Relaxed structures: SbSc on amorphous HfO2

The learned potential PET-MAD made the oxide and the electrode by melting and quenching. DFT then relaxed the atoms toward forces of 0.1 eV/Å.

A periodic stack of oxide and electrode (Hf42O84Sb23Sc22), relaxed in r2SCAN:
171
Lattice="10.5 0 0 0 10.5 0 0 0 26.2813" pbc="T T T"
O 8.659 3.093 0.058
Hf 3.619 5.643 0.087
O 10.467 10.048 0.056
Hf 5.311 0.213 0.255
Hf 2.082 0.254 0.514
O 0.983 2.116 0.908
Hf 6.533 6.936 0.943
O 6.529 9.131 0.88
O 10.32 7.609 1.133
O 0.278 4.645 1.534
O 5.265 5.534 1.501
O 3.825 9.886 1.451
O 8.629 0.591 1.635
O 3.001 4.322 1.605
O 3.077 6.934 1.785
Hf 9.964 9.453 2.01
O 1.499 9.543 2.076
O 5.836 1.007 2.152
O 8.037 6.301 2.256
Hf 10.021 6.168 2.53
Hf 1.556 3.244 2.555
O 5.984 7.637 2.918
Hf 6.56 9.576 2.932
Hf 3.066 8.62 3.001
Hf 3.974 5.4 3.098
O 8.429 8.662 3.085
O 2.561 1.57 3.187
Hf 8.734 1.681 3.415
O 10.233 0.195 3.589
Hf 4.525 1.599 3.56
O 10.33 3.006 3.642
O 4.876 3.6 3.721
O 0.696 7.321 3.741
O 4.691 9.971 4.019
O 2.282 4.51 4.098
O 7.579 3.124 4.21
O 7.495 0.375 4.303
O 3.65 7.027 4.312
Hf 7.576 6.988 4.289
O 9.114 5.55 4.356
O 2.018 9.363 4.758
Hf 0.984 0.652 5.104
O 6.011 5.831 5.125
O 6.785 8.74 5.197
Hf 9.301 3.818 5.402
O 5.214 1.644 5.469
O 9.473 1.554 5.531
Hf 6.039 3.685 5.523
Hf 0.772 7.934 5.629
O 9.179 7.929 5.568
Hf 8.572 9.926 5.81
O 2.059 2.118 5.858
Hf 5.457 10.078 6.05
Hf 2.138 4.042 6.096
Hf 4.292 6.687 6.229
O 0.095 9.825 6.315
O 4.188 4.352 6.426
O 0.276 4.472 6.452
O 7.758 4.151 6.626
O 2.196 6.49 6.578
O 4.367 8.583 6.579
O 7.192 10.39 7.197
Sc 4.497 3.345 8.359
Sc 7.654 4.157 8.613
Sc 1.735 6.278 8.688
Sb 5.17 6.202 9.033
Sc 6.848 0.768 9.097
Sb 3.967 0.321 9.216
Sb 1.935 3.477 9.211
Sb 1.388 8.973 9.247
Sb 9.459 6.301 9.555
Sb 9.29 1.901 9.876
Sc 4.08 8.253 10.814
Sc 1.309 0.835 10.911
Sb 5.998 3.241 10.912
Sc 10.489 4.183 11.228
Sc 3.633 4.917 11.286
Sc 7.231 6.201 11.459
Sb 6.656 9.509 11.468
Sc 0.74 7.494 11.743
Sc 4.454 1.031 12.065
Sc 7.797 1.54 12.56
Sb 2.187 2.856 12.806
Sb 8.675 8.146 13.132
Sb 2.627 9.289 13.126
Sb 8.494 4.306 13.307
Sb 5.034 6.412 13.357
Sb 10.244 0.842 13.874
Sb 1.135 6.065 14.555
Sb 5.402 1.621 14.718
Sc 3.683 4.205 14.835
Sc 2.414 0.886 15.142
Sc 10.481 3.452 15.114
Sc 0.161 8.714 15.116
Sc 7.524 6.237 15.209
Sc 3.542 7.558 15.611
Sc 6.515 2.88 17.003
Sb 5.108 5.402 16.982
Sb 4.506 10.026 16.958
Sb 9.981 0.36 17.133
Sb 2.163 3.084 17.194
Sb 8.802 4.383 17.339
Sb 8.897 7.925 17.378
Sc 0.575 6.024 17.693
Sb 2.604 8.013 18.413
Sc 1.992 0.343 18.517
Sc 5.928 7.587 18.683
O 5.838 2.209 18.756
O 8.12 0.12 19.462
Hf 4.104 2.941 19.631
O 0.237 5.503 19.751
Hf 6.284 0.533 19.873
O 2.319 1.934 20.088
Hf 0.944 3.611 20.142
O 7.44 7.034 20.103
O 5.734 9.14 20.069
O 2.858 4.469 20.212
O 5.009 6.716 20.327
Hf 9.804 0.136 20.376
O 1.38 10.134 20.637
O 10.134 2.125 20.699
O 4.525 1.187 20.837
Hf 9.141 6.278 20.804
O 5.249 3.998 21.031
O 9.81 8.533 21.121
O 8.466 4.45 21.31
Hf 3.931 5.603 21.522
O 6.964 1.53 21.555
Hf 6.255 7.835 21.573
Hf 2.865 0.592 21.698
Hf 1.313 8.295 21.734
Hf 6.896 3.496 22.026
O 2.211 6.552 22.038
O 0.938 3.753 22.15
O 9.655 0.358 22.423
O 7.021 9.556 22.415
O 3.03 9.233 22.523
O 10.267 6.308 22.592
O 7.938 7.154 22.63
Hf 9.985 2.386 22.886
O 4.851 7.161 22.903
O 2.522 1.674 23.24
O 3.369 4.521 23.187
Hf 8.962 8.988 23.154
Hf 6.661 0.722 23.545
Hf 1.37 5.288 23.522
O 0.546 8.713 23.526
O 8.043 2.386 23.635
O 5.484 2.502 23.638
O 7.046 4.751 23.614
O 9.879 4.171 24.036
Hf 8.736 5.971 24.169
Hf 3.918 8.296 24.331
Hf 3.619 2.888 24.418
O 8.212 10.326 24.548
O 5.175 9.968 24.565
O 10.491 1.849 24.8
O 2.467 6.787 24.873
O 9.082 7.875 24.869
Hf 6.828 3.66 25.282
O 2.06 4.072 25.267
O 0.153 5.94 25.291
Hf 0.605 7.98 25.494
O 2.354 9.262 25.478
O 4.867 4.135 25.632
O 6.715 1.498 25.731
O 4.905 7.219 25.802
Hf 8.939 1.069 25.921
O 7.524 5.617 25.888
O 3.636 1.409 26.008
Hf 0.12 3.72 25.961

A periodic stack of oxide and electrode (Hf42O84Sb23Sc22), relaxed in r2SCAN:
171
Lattice="10.5 0 0 0 10.5 0 0 0 26.3526" pbc="T T T"
O 4.248 0.986 0.025
O 6.475 8.782 0.017
O 0.399 0.755 0.155
O 9.063 7.727 0.194
Hf 7.279 0.111 0.277
O 6.725 2.042 0.673
Hf 2.182 7.214 0.84
O 0.757 5.653 0.897
O 4.28 3.243 1.242
O 3.371 8.95 1.223
O 8.691 0.098 1.649
O 6.657 6.808 1.633
O 3.87 6.416 1.673
Hf 5.247 8.239 1.691
O 2.29 0.773 1.754
O 9.304 3.197 1.784
O 0.964 8.506 1.896
O 5.916 10.222 1.973
Hf 4.323 1.313 2.077
Hf 10.358 1.427 2.064
O 6.265 4.544 2.316
Hf 9.648 7.693 2.334
O 8.878 5.853 2.592
Hf 7.476 3.039 2.695
Hf 0.133 4.701 2.724
Hf 4.228 4.664 2.692
Hf 2.023 9.681 3.128
O 7.991 8.406 3.227
O 0.84 2.829 3.273
O 2.249 5.005 3.373
O 6.031 1.756 3.482
Hf 7.058 6.214 3.64
O 3.814 0.047 3.672
O 0.447 0.227 3.661
O 8.679 1.508 3.701
O 3.607 2.657 3.659
O 5.483 7.913 3.667
Hf 7.403 10.32 3.679
O 7.763 4.238 4.318
O 10.438 8.077 4.267
O 5.178 5.308 4.412
O 2.693 8.175 4.395
Hf 1.38 6.555 4.743
Hf 2.104 3.448 4.937
O 0.072 4.816 4.879
Hf 4.639 1.373 5.119
O 5.973 10.24 5.144
Hf 4.508 8.714 5.28
O 8.539 10.008 5.335
Hf 9.931 1.071 5.402
O 8.216 6.652 5.425
O 1.351 1.827 5.88
O 2.592 5.238 5.907
Hf 9.46 8.289 5.938
O 4.086 3.074 6.058
Hf 8.648 4.54 6.088
O 9.062 2.635 6.232
O 3.643 10.438 6.186
Hf 4.678 5.141 6.373
O 4.689 7.155 6.387
O 0.533 7.141 6.567
O 0.147 10.002 6.591
O 6.673 4.691 7.024
Sc 1.926 0.238 7.152
Sc 1.376 6.556 8.281
Sb 9.844 4.508 9.018
Sc 6.816 4.815 9.043
Sb 3.536 4.875 9.235
Sb 6.683 7.813 9.303
Sb 2.788 8.892 9.37
Sb 2.303 1.365 9.662
Sb 6.867 2.059 10.14
Sb 10.041 7.221 10.28
Sc 5.127 10.24 10.412
Sc 9.81 2.273 11.041
Sc 4.46 7.001 10.957
Sc 4.254 2.921 11.147
Sc 1.409 5.206 11.594
Sc 7.581 7.264 11.944
Sb 9.574 10.141 12.292
Sb 5.626 4.97 12.828
Sb 2.485 7.805 12.796
Sb 1.449 2.584 13.028
Sb 3.917 0.878 13.131
Sc 6.964 2.033 13.094
Sb 9.114 4.468 13.066
Sb 6.005 9.302 13.125
Sc 10.235 7.38 13.266
Sc 1.385 10.207 14.314
Sc 3.676 3.629 14.627
Sb 1.727 5.837 14.835
Sc 8.354 9.634 14.835
Sc 4.681 7.184 14.857
Sc 7.24 4.928 15.498
Sc 10.235 2.953 15.571
Sc 5.07 0.097 15.741
Sb 7.242 1.953 15.927
Sb 2.97 8.844 16.42
Sc 0.064 7.717 16.533
Sb 10.228 0.282 16.733
Sb 7.016 7.907 16.695
Sb 4.721 4.937 16.924
Sb 2.767 2.356 17.062
Sb 9.392 5.034 17.442
Sc 1.74 10.181 18.718
Sc 1.28 4.417 19.037
Sc 5.715 6.52 19.002
Sb 1.491 7.413 18.978
O 8.684 2.503 19.537
O 6.498 10.204 19.486
Hf 3.417 1.997 19.802
O 1.446 2.445 19.927
O 5.364 2.603 19.883
O 3.465 0.032 20.062
Hf 8.37 4.524 20.098
Hf 7.06 1.492 20.154
O 4.644 7.766 20.226
O 4.664 5.168 20.349
O 7.195 6.194 20.383
O 0.373 10.482 20.431
Hf 5.18 9.624 20.743
O 10.136 4.141 20.836
Hf 10.25 1.899 20.856
O 1.892 5.082 20.93
O 9.541 7.091 21.139
Hf 3.373 6.456 21.241
O 7.208 3.427 21.502
Hf 0.086 8.848 21.519
O 8.512 0.954 21.618
Hf 5.201 3.811 21.668
O 5.914 0.785 21.812
O 3.559 2.481 21.83
Hf 0.282 5.694 22.051
O 1.594 7.431 22.1
Hf 7.704 7.139 22.186
O 6.117 8.62 22.372
O 8.85 8.862 22.638
O 0.545 2.116 22.716
O 3.626 4.803 22.706
O 8.726 5.367 22.7
O 6.087 5.444 22.998
O 3.942 7.301 23.181
Hf 7.3 1.064 23.277
Hf 2.354 3.049 23.338
O 0.655 9.462 23.438
O 1.083 4.638 23.584
O 6.026 2.696 23.793
Hf 7.544 4.232 23.9
O 8.6 2.497 23.991
Hf 2.129 8.024 24.025
O 0.066 6.909 24.107
O 7.61 7.588 24.316
Hf 5.456 8.715 24.331
Hf 4.388 5.547 24.437
O 2.045 1.399 24.604
Hf 9.517 8.603 24.639
O 3.556 9.405 24.637
O 6.229 0.088 24.655
Hf 10.393 1.576 24.68
O 3.586 3.663 24.926
O 8.785 0.076 24.965
O 2.541 6.384 25.306
Hf 0.159 5.188 25.369
O 8.629 5.162 25.428
O 6.101 4.662 25.509
O 5.247 7.043 25.494
O 0.197 3.26 25.584
Hf 5.17 2.733 25.783
O 1.324 8.687 25.796
Hf 2.382 0.056 26.105
Hf 7.274 6.614 26.123

A periodic stack of oxide and electrode (Hf42O84Sb23Sc22), relaxed in r2SCAN:
171
Lattice="10.5 0 0 0 10.5 0 0 0 26.2801" pbc="T T T"
Hf 2.991 6.71 0.031
Hf 2.375 9.965 0.158
O 0.616 0.431 0.266
Hf 1.021 4.193 0.43
O 7.55 3.236 0.727
Hf 5.526 9.794 0.79
O 6.819 8.139 1.026
O 9.406 6.193 1.093
O 6.918 5.585 1.233
O 10.008 3.167 1.317
O 4.365 2.959 1.365
O 1.59 6.196 1.481
O 3.706 0.206 1.616
Hf 9.9 1.078 1.647
O 4.196 6.34 1.685
Hf 0.135 7.79 1.735
Hf 6.197 2.199 1.856
O 9.441 9.486 1.93
O 6.965 0.287 1.981
O 1.857 8.961 1.98
Hf 8.502 4.485 2.105
O 2.106 3.915 2.179
Hf 6.017 6.883 2.543
O 5.091 8.811 2.647
O 1.134 1.316 2.692
Hf 3.11 2.325 2.964
O 7.733 2.799 3.183
Hf 2.925 5.579 3.21
Hf 3.327 9.395 3.358
Hf 7.924 9.787 3.393
O 5.078 1.632 3.504
O 7.154 5.366 3.607
O 9.765 4.839 3.716
O 10.312 7.474 3.69
O 7.58 7.888 3.743
O 9.361 0.764 3.761
O 3.951 3.961 4.048
O 2.733 7.593 4.076
O 2.991 0.647 4.341
O 4.944 6.371 4.293
Hf 8.703 6.381 4.643
Hf 0.788 0.988 4.687
O 1.723 2.845 4.816
O 1.771 5.453 4.913
O 7.094 0.336 4.964
Hf 8.108 2.19 5.067
O 0.975 9.57 5.161
Hf 5.018 0.904 5.367
Hf 6.233 4.766 5.389
Hf 1.14 7.589 5.42
O 4.65 9.307 5.357
O 8.315 4.257 5.65
O 6.247 2.732 5.683
Hf 0.11 4.265 5.723
O 10.011 2.246 5.776
Hf 3.157 3.756 6.046
Hf 4.503 7.401 6.032
O 10.104 6.348 6.069
O 7.046 6.557 6.152
O 3.875 2.019 6.507
O 4.561 5.17 6.471
O 2.674 7.636 6.795
O 1.596 4.219 7.212
Sc 7.695 7.043 8.088
Sb 10.084 8.674 8.723
Sc 2.497 8.143 8.818
Sb 9.168 4.804 8.886
Sb 9.034 0.909 9.007
Sc 1.486 4.85 9.134
Sb 4.965 6.717 9.06
Sb 3.859 0.029 9.714
Sc 6.712 0.359 10.67
Sb 1.762 2.549 10.68
Sc 9.741 6.84 11.024
Sb 6.904 7.811 11.015
Sc 9.306 3.069 11.099
Sc 0.656 10.371 11.127
Sb 6.425 3.202 11.28
Sb 2.142 6.754 11.492
Sc 4.864 5.519 11.814
Sc 4.321 8.831 11.963
Sc 4.066 1.767 12.275
Sc 1.554 4.332 12.922
Sb 9.206 8.939 13.007
Sb 6.346 0.484 13.596
Sb 9.368 5.361 13.577
Sb 10.02 2.369 13.836
Sb 2.33 10.244 13.768
Sb 5.44 7.16 14.126
Sc 7.006 3.309 14.293
Sb 3.993 3.879 14.324
Sc 1.104 7.656 14.313
Sc 8.864 0.198 15.329
Sc 4.738 9.591 15.428
Sc 7.977 7.255 15.484
Sc 1.998 2.047 15.56
Sb 3.236 7.139 16.391
Sb 10.278 8.264 16.892
Sb 7.126 4.919 17.16
Sb 1.112 4.186 17.295
Sb 7.051 9.562 17.298
Sb 4.298 1.339 17.367
Sc 4.134 4.28 17.351
Sb 10.446 1.404 17.677
Sc 7.379 2.081 17.895
Sc 2.003 9.735 18.029
Sc 9.728 5.841 18.396
Sc 4.984 8.127 18.696
O 4.062 4.105 19.453
O 7.445 2.772 19.764
O 0.721 6.495 19.845
O 6.172 6.459 19.911
O 3.472 7.346 20.037
O 1.215 9.607 20.01
Hf 3.945 2.093 20.084
O 1.778 2.671 20.306
Hf 7.486 4.711 20.35
O 9.509 4.687 20.267
Hf 1.048 4.546 20.506
O 5.404 8.995 20.547
Hf 4.368 5.674 20.745
O 8.774 8.402 20.668
Hf 0.694 1.017 20.792
Hf 0.167 7.983 20.935
Hf 3.341 9.114 21.001
O 5.5 1.585 21.127
O 9.256 1.079 21.159
Hf 6.965 7.888 21.234
O 2.924 0.687 21.258
Hf 7.469 1.839 21.624
O 5.702 4.396 21.618
O 2.669 5.242 21.746
O 7.802 6.061 22.12
O 1.583 8.613 22.293
O 7.976 3.636 22.402
O 5.199 6.8 22.447
O 0.622 4.137 22.492
O 1.036 1.399 22.829
O 10.278 6.911 22.786
O 6.895 8.738 23.039
O 4.042 9.615 22.977
Hf 9.498 4.98 23.28
Hf 2.936 0.846 23.35
Hf 6.355 5.224 23.369
O 7.34 1.138 23.575
O 3.318 2.951 23.641
Hf 2.254 4.748 23.706
O 9.835 10.017 23.675
Hf 4.957 8.165 24.032
Hf 0.474 8.393 24.079
O 3.149 6.693 24.254
O 9.476 2.98 24.42
Hf 7.937 9.831 24.378
O 1.734 10.09 24.466
O 5.819 3.585 24.59
Hf 0.084 1.324 24.672
O 8.054 5.131 24.728
O 0.591 5.251 24.878
O 6.001 6.617 24.926
Hf 7.601 2.586 25.102
O 8.97 8.12 25.162
O 6.13 9.462 25.221
O 3.611 0.887 25.333
O 1.454 2.646 25.563
Hf 4.215 2.785 25.591
O 8.736 0.898 25.822
O 3.045 4.651 25.807
O 1.27 8.056 25.981
Hf 7.729 6.749 26.061
O 3.961 8.554 26.074
O 5.914 1.455 26.244

A periodic stack of oxide and electrode (Hf42O84Sb23Sc22), relaxed in r2SCAN:
171
Lattice="10.5 0 0 0 10.5 0 0 0 26.3556" pbc="T T T"
Hf 6.107 4.635 0.01
O 10.079 0.262 0.14
Hf 3.224 7.43 0.126
Hf 3.441 2.319 0.177
O 5.01 0.735 0.267
O 9.241 8.489 0.255
Hf 1.6 10.265 0.266
O 1.497 1.773 0.406
O 9.034 2.589 0.737
Hf 7.472 7.576 0.953
O 7.634 0.041 1.112
O 3.215 9.242 1.138
O 1.472 6.691 1.276
O 5.726 3.157 1.4
O 9.157 6.283 1.381
O 3.147 3.808 1.535
O 6.57 5.802 1.629
O 3.959 6.433 1.637
Hf 9.499 4.35 1.663
Hf 7.38 1.93 1.845
O 5.797 8.313 1.849
Hf 4.951 10.109 1.934
O 3.373 1.256 2.15
Hf 9.466 9.948 2.202
O 1.006 10.075 2.283
O 0.655 3.941 2.591
Hf 2.42 5.419 2.652
O 8.293 8.376 2.736
O 8.024 3.666 2.831
O 8.802 1.07 3.138
O 5.937 1.233 3.164
Hf 4.301 3.111 3.152
Hf 5.266 6.213 3.163
Hf 2.365 0.296 3.765
O 4.275 9.749 3.864
O 5.689 4.381 4.112
O 3.27 6.711 4.193
O 2.721 4.078 4.35
O 0.538 5.584 4.527
O 9.741 9.559 4.501
O 0.948 1.394 4.581
O 3.781 1.672 4.622
Hf 0.758 3.366 4.569
O 8.28 6.016 4.552
O 5.869 7.591 4.707
Hf 7.875 8.167 4.683
Hf 7.564 4.062 4.809
O 9.343 2.965 4.999
O 7.239 10.089 5.142
Hf 8.886 0.919 5.197
O 2.083 9.283 5.209
Hf 5.512 0.814 5.266
Hf 4.038 8.332 5.401
O 7.057 2.154 5.684
Hf 2.317 5.672 5.864
Hf 9.724 5.855 6.09
O 9.084 7.793 6.274
Hf 0.35 8.976 6.277
O 0.835 4.214 6.526
O 4.741 9.896 6.546
O 0.954 7.019 6.588
O 8.108 4.64 6.693
O 3.807 6.852 6.753
O 9.868 0.26 6.882
Sb 4.235 2.911 7.466
Sc 7.125 3.289 7.931
Sc 1.568 3.557 8.327
Sc 4.167 5.623 8.289
Sc 4.297 0.205 8.383
Sc 9.801 0.532 8.911
Sb 1.958 9.07 8.941
Sb 9.449 3.568 9.519
Sb 6.821 0.835 9.582
Sb 8.973 8.477 9.907
Sb 6.17 5.061 10.063
Sb 2.198 5.649 10.222
Sb 1.893 1.131 10.363
Sc 4.221 2.818 10.72
Sc 8.107 6.395 11.534
Sc 0.855 8.064 11.54
Sc 7.503 2.877 11.648
Sc 0.649 3.691 11.771
Sc 8.08 10.145 12.104
Sc 4.456 5.99 12.211
Sb 5.474 1.238 12.87
Sb 6.229 8.246 12.987
Sb 2.945 3.756 13.388
Sb 10.237 6.01 13.365
Sc 2.35 0.781 13.458
Sb 2.936 8.248 13.487
Sb 9.68 1.912 13.626
Sb 6.775 4.93 13.724
Sb 10.352 9.691 14.154
Sc 8.245 7.543 14.893
Sc 2.004 5.981 14.991
Sc 5.032 3.119 15.159
Sc 8.938 4.184 15.323
Sc 4.775 8.536 15.588
Sb 3.685 0.732 16.142
Sc 9.307 0.704 16.788
Sb 7.143 2.52 17.01
Sb 4.185 5.812 16.995
Sb 7.114 9.151 17.166
Sb 0.166 5.929 17.299
Sb 7.557 5.981 17.323
Sb 1.56 1.449 17.833
Sc 2.22 4.17 18.549
O 9.171 0.96 18.786
Sc 5.823 3.951 19.142
Sc 5.524 7.406 19.152
O 0.185 8.666 19.416
O 3.828 3.808 19.93
Hf 0.055 10.488 19.916
O 7.718 3.935 20.093
Hf 7.966 1.937 20.169
O 5.866 2.119 20.24
Hf 10.495 6.839 20.169
O 1.557 5.005 20.293
O 3.712 7.403 20.27
O 5.727 5.707 20.406
O 8.531 7.391 20.642
O 5.991 8.753 20.6
O 8.647 10.417 20.978
O 9.954 2.324 21.058
Hf 3.622 5.546 21.196
O 3.594 0.194 21.321
Hf 4.181 2.189 21.338
Hf 7.644 5.562 21.277
O 9.679 5.286 21.62
O 1.053 7.418 21.664
Hf 4.212 8.768 21.694
O 0.649 0.025 21.846
Hf 0.617 3.809 21.839
Hf 7.626 8.846 21.823
O 2.199 2.432 22.067
O 7.643 1.858 22.296
O 4.506 3.992 22.496
O 2.124 5.254 22.747
Hf 9.486 1.005 22.811
O 4.304 6.838 22.791
O 7.34 7.037 22.849
Hf 2.21 0.531 23.032
O 7.349 4.466 22.95
O 2.665 9.024 23.099
O 5.777 9.179 23.083
O 4.821 1.434 23.22
Hf 1.548 7.31 23.535
O 8.677 9.702 23.486
O 10.059 3.451 23.641
Hf 6.506 2.641 23.76
O 0.637 1.054 24.136
Hf 8.829 5.075 24.244
O 10.174 6.69 24.237
Hf 3.444 4.644 24.256
Hf 5.909 7.344 24.299
O 6.805 0.945 24.846
Hf 5.045 10.39 24.752
O 3.043 0.482 25.057
O 2.296 3.337 25.07
O 2.297 6.187 25.1
O 4.883 3.346 25.213
O 4.366 8.471 25.175
O 7.513 3.691 25.293
O 4.813 5.901 25.39
O 7.404 6.236 25.488
O 6.816 8.763 25.545
Hf 8.374 10.226 25.462
Hf 10.434 2.386 25.551
O 1.349 8.472 25.562
O 10.075 4.692 25.989
Hf 0.017 6.883 26.305

A periodic stack of oxide and electrode (Hf42O84Sb23Sc22), relaxed in r2SCAN:
171
Lattice="10.5 0 0 0 10.5 0 0 0 26.596" pbc="T T T"
Hf 0.691 1.717 0.047
O 3.943 3.345 0.077
Hf 3.57 9.511 0.334
Hf 0.441 8.898 0.359
O 1.799 0.053 0.492
Hf 8.146 1.295 0.555
Hf 2.376 4.546 0.582
O 7.912 5.335 0.884
O 9.734 10.395 1.117
O 9.605 2.681 1.163
O 6.575 2.416 1.254
O 0.276 5.103 1.417
O 7.188 10.357 1.697
O 1.669 2.715 1.844
O 2.041 8.394 1.79
O 7.176 7.507 1.901
O 10.139 7.75 1.929
O 5.658 4.757 2.014
O 2.716 5.676 2.143
O 4.374 9.3 2.167
Hf 8.573 8.976 2.373
O 4.331 1.355 2.741
Hf 1.125 6.653 2.762
Hf 10.316 3.601 2.94
Hf 7.262 5.663 2.853
Hf 5.604 2.972 3.013
Hf 5.776 10.318 3.231
O 8.4 4.038 3.308
Hf 2.606 2.173 3.49
Hf 2.832 9.134 3.593
O 6.68 1.524 3.936
O 10.444 5.508 3.925
O 7.155 9.112 3.931
O 1.84 0.335 4.008
O 9.645 1.867 4.019
O 3.97 3.487 4.13
O 9.696 9.324 4.098
O 1.278 3.289 4.48
O 8.002 6.74 4.522
O 1.825 7.692 4.471
O 6.415 4.16 4.582
O 4.473 9.438 4.744
O 4.601 6.537 4.989
Hf 7.974 2.655 5.122
Hf 0.009 0.415 5.17
Hf 9.421 5.75 5.619
Hf 8.266 8.752 5.565
Hf 4.763 4.736 5.662
O 8.603 0.283 5.996
O 9.396 3.822 6.089
Hf 4.916 7.999 6.277
O 0.846 5.675 6.414
O 9.618 7.568 6.489
O 0.77 1.671 6.606
O 6.827 2.304 6.632
Hf 1.15 3.668 6.601
O 6.597 9.084 6.64
O 3.16 3.896 6.686
O 0.811 9.64 6.668
Hf 1.238 7.672 6.894
O 3.23 8.104 7.27
Sc 6.931 0.545 7.364
Sb 6.026 5.75 8.036
Sc 1.006 0.485 8.257
Sc 3.914 3.628 8.604
Sb 4.309 0.712 8.732
Sb 8.843 0.403 9.42
Sc 3.643 8.379 9.401
Sb 0.97 3.388 9.541
Sb 0.987 7.023 9.612
Sb 6.343 8.216 10.872
Sc 6.439 0.581 10.998
Sc 9.3 8.546 11.049
Sb 1.518 9.737 11.085
Sc 2.981 1.669 11.185
Sb 4.016 4.513 11.264
Sc 6.703 5.494 11.386
Sc 10.164 1.685 11.637
Sc 1.322 5.18 12.007
Sb 7.549 2.868 12.44
Sb 9.274 6.444 12.973
Sb 4.685 0.055 13.192
Sc 4.76 3.097 13.591
Sb 9.254 10.234 13.58
Sb 1.602 2.672 13.694
Sc 6.745 8.343 13.825
Sc 1.924 9.984 13.873
Sb 5.676 5.691 14.341
Sb 1.85 6.996 14.555
Sc 8.319 4.509 14.734
Sc 6.966 1.035 14.782
Sc 9.964 8.26 15.529
Sc 10.386 1.45 15.699
Sc 2.714 4.499 15.808
Sb 4.582 2.086 16.318
Sb 4.231 7.165 16.37
Sb 7.297 9.211 16.776
Sb 8.091 2.593 17.016
Sb 8.365 6.428 17.057
Sb 1.373 9.954 17.149
Sc 5.82 4.519 17.163
Sb 0.41 3.742 17.508
Sc 2.654 1.791 18.303
Sc 0.728 6.67 18.527
Sc 9.44 9.359 18.735
Sb 2.968 4.747 18.95
O 6.394 4.695 19.062
Hf 6.786 6.684 19.542
O 0.528 8.444 19.95
O 10.148 5.929 20.135
O 5.017 7.209 20.058
O 3.163 0.989 20.209
O 8.173 8.261 20.171
O 9.7 0.087 20.387
Hf 0.221 3.989 20.386
O 8.911 3.346 20.525
O 6.841 1.359 20.619
Hf 6.961 3.518 20.635
Hf 1.384 10.357 20.723
O 4.94 3.004 21.145
O 7.08 5.616 21.197
Hf 9.75 7.506 21.314
Hf 4.988 0.887 21.36
O 5.716 9.463 21.405
O 1.116 2.18 21.508
O 2.726 8.996 21.522
Hf 8.048 10.374 21.514
Hf 2.966 3.191 21.679
O 1.572 4.769 21.795
Hf 4.439 7.936 21.783
O 8.89 8.978 22.669
O 1.002 10.399 22.699
O 8.878 1.283 22.791
O 7.203 3.626 22.805
O 8.848 6.395 22.773
O 3.731 1.474 22.865
O 0.55 7.453 22.937
O 6.345 0.647 23.148
O 5.384 6.589 23.138
Hf 7.12 5.576 23.225
O 2.876 6.869 23.269
Hf 0.255 1.774 23.436
Hf 1.919 8.789 23.606
O 10.477 3.733 23.66
O 2.985 3.815 23.658
O 4.241 8.922 23.746
Hf 1.428 5.255 23.79
Hf 7.546 2.093 24.122
Hf 9.305 7.734 24.355
O 7.178 8.258 24.583
Hf 5.889 9.797 24.634
Hf 3.739 2.214 24.762
O 5.664 2.861 24.834
O 1.766 1.555 24.886
Hf 4.156 6.951 24.877
O 0.296 9.072 24.945
O 8.117 5.926 25.074
O 0.093 6.138 25.197
O 9.662 1.449 25.358
O 7.18 0.589 25.566
O 2.768 5.655 25.574
O 2.592 8.32 25.648
O 4.359 0.388 25.694
O 7.95 3.324 25.764
O 5.621 5.77 25.783
O 0.909 3.682 26.051
O 5.232 8.341 26.224
Hf 9.539 4.715 26.254
O 8.911 8.155 26.44
Hf 7.104 7.173 26.455
Hf 6.051 3.929 26.561
